Relaxed crystal structures

CsCu2TaSe4 (Ama2), relaxed in r2SCAN:
{"group": "Ama2", "cell": {"a": 7.872, "b": 20.085, "c": 5.729}, "sites": [["Cs", "4b", 0.25, 0.184, 0], ["Cu", "4a", 0, 0, 0.2614], ["Cu", "4b", 0.25, 0.3999, 0.2491], ["Ta", "4b", 0.25, 0.3972, 0.7495], ["Se", "4b", 0.25, 0.3014, 0.4979], ["Se", "4b", 0.25, 0.4974, 0.5058], ["Se", "8c", -0.0001, 0.1011, 0.496]]}

Cu2ZnSiTe2Se2 (P1), relaxed in r2SCAN:
{"group": "P1", "cell": {"a": 5.777, "b": 5.765, "c": 6.975, "alpha": 66.39, "beta": 65.63, "gamma": 89.99}, "sites": [["Cu", "1a", 0.021, 0, 0], ["Si", "1a", 0.4791, 0.5001, -0.0003], ["Cu", "1a", 0.7535, 0.2786, 0.5003], ["Zn", "1a", 0.2529, 0.7255, 0.4994], ["Se", "1a", 0.3795, 0.373, 0.7603], ["Se", "1a", 0.1325, 0.6203, 0.2389], ["Te", "1a", 0.8641, 0.8762, 0.7503], ["Te", "1a", 0.626, 0.1364, 0.2498]]}
